Relaxed structures: Sb(0001) on TiO2(110) (rutile structure)

The metal film is strained to fit the substrate, and the learned potential PET-MAD placed it. DFT then relaxed the substrate's upper half and the film's two nearest planes, with the rest of the film rigid.

The substrate's slab alone (60 O and 30 Ti atoms), relaxed in r2SCAN+rVV10:
90
Lattice="-6.4818 -5.9037 0 6.4818 -8.8555 0 0 0 31.5832" pbc="T T F"
O 3.243 -11.798 5.5
O -3.239 -8.846 5.5
O 3.243 -8.846 5.5
O -3.239 -5.894 5.5
O 3.243 -5.894 5.5
O 1.203 -13.275 6.556
Ti -3.239 -10.316 6.579
O -1.199 -10.323 6.554
O 1.203 -10.323 6.556
Ti 3.243 -10.316 6.579
O -5.279 -7.372 6.556
Ti -3.239 -7.364 6.579
O -1.199 -7.371 6.554
O 1.203 -7.372 6.556
Ti 3.243 -7.364 6.579
O 5.283 -7.371 6.554
Ti -3.239 -4.412 6.579
O -1.199 -4.42 6.554
O 1.203 -4.42 6.556
O -1.199 -1.468 6.554
Ti 0.002 -11.805 6.844
Ti 0.002 -8.854 6.844
Ti -6.48 -5.902 6.844
Ti 0.002 -5.902 6.844
Ti 0.002 -2.95 6.844
O -3.239 -8.854 8.021
O 3.243 -8.854 8.021
O -3.239 -5.902 8.021
O 3.243 -5.902 8.021
O -3.239 -2.95 8.021
O 0 -11.806 8.69
O 0 -8.854 8.69
O -6.482 -5.902 8.69
O 0 -5.902 8.69
O 0 -2.95 8.69
Ti 0 -13.283 9.963
O -1.972 -10.331 9.963
Ti 0 -10.331 9.963
O 1.972 -10.331 9.963
O 4.509 -10.331 9.963
Ti -3.241 -8.855 9.963
Ti 3.241 -8.855 9.963
O -4.509 -7.38 9.963
O -1.972 -7.38 9.963
Ti 0 -7.38 9.963
O 1.972 -7.38 9.963
O 4.509 -7.38 9.963
Ti -3.241 -5.904 9.963
Ti 3.241 -5.904 9.963
O -4.509 -4.428 9.963
O -1.972 -4.428 9.963
Ti 0 -4.428 9.963
O 1.972 -4.428 9.963
Ti -3.241 -2.952 9.963
Ti 0 -1.476 9.963
O 0 -11.806 11.236
O 0 -8.854 11.236
O -6.482 -5.902 11.236
O 0 -5.902 11.236
O 0 -2.95 11.236
O -3.24 -8.861 11.905
O 3.242 -8.861 11.905
O -3.24 -5.909 11.905
O 3.242 -5.909 11.905
O -3.24 -2.957 11.905
Ti 0.001 -14.755 13.083
Ti 0.001 -11.803 13.083
Ti 0.001 -8.852 13.083
Ti 0.001 -5.9 13.083
Ti 0.001 -2.948 13.083
Ti -3.24 -10.313 13.346
Ti 3.242 -10.313 13.346
Ti -3.24 -7.361 13.346
Ti 3.242 -7.361 13.346
Ti -3.24 -4.409 13.346
O 1.203 -13.28 13.37
O -1.2 -10.328 13.371
O 1.203 -10.328 13.37
O -5.279 -7.376 13.37
O -1.2 -7.376 13.371
O 1.203 -7.376 13.37
O 5.282 -7.376 13.371
O -1.2 -4.425 13.371
O 1.203 -4.425 13.37
O -1.2 -1.473 13.371
O 3.242 -11.8 14.428
O -3.24 -8.849 14.428
O 3.242 -8.849 14.428
O -3.24 -5.897 14.428
O 3.242 -5.897 14.428

The strained film alone (36 Sb atoms), relaxed in r2SCAN+rVV10:
36
Lattice="-6.4818 -5.9037 0 6.4818 -8.8555 0 0 0 31.5832" pbc="T T F"
Sb 1.599 -9.891 16.601
Sb -2.722 -8.907 16.601
Sb 4.84 -6.94 16.601
Sb 0.519 -5.956 16.601
Sb -3.802 -4.972 16.601
Sb -0.561 -2.02 16.601
Sb 0.842 -12.207 18.116
Sb 4.082 -9.256 18.116
Sb -0.239 -8.272 18.116
Sb -4.56 -7.288 18.116
Sb 3.002 -5.32 18.116
Sb -1.319 -4.336 18.116
Sb -0.106 -14.573 20.49
Sb 3.135 -11.621 20.49
Sb -1.186 -10.637 20.49
Sb 2.055 -7.685 20.49
Sb -2.267 -6.701 20.49
Sb 0.974 -3.75 20.49
Sb 1.334 -9.981 22
Sb -2.987 -8.997 22
Sb 4.575 -7.029 22
Sb 0.254 -6.045 22
Sb -4.067 -5.062 22
Sb -0.826 -2.11 22
Sb 0.614 -12.277 24.271
Sb 3.855 -9.325 24.271
Sb -0.466 -8.341 24.271
Sb -4.787 -7.357 24.271
Sb 2.775 -5.389 24.271
Sb -1.547 -4.406 24.271
Sb -0.106 -14.573 25.782
Sb 3.135 -11.621 25.782
Sb -1.186 -10.637 25.782
Sb 2.055 -7.685 25.782
Sb -2.267 -6.701 25.782
Sb 0.974 -3.75 25.782
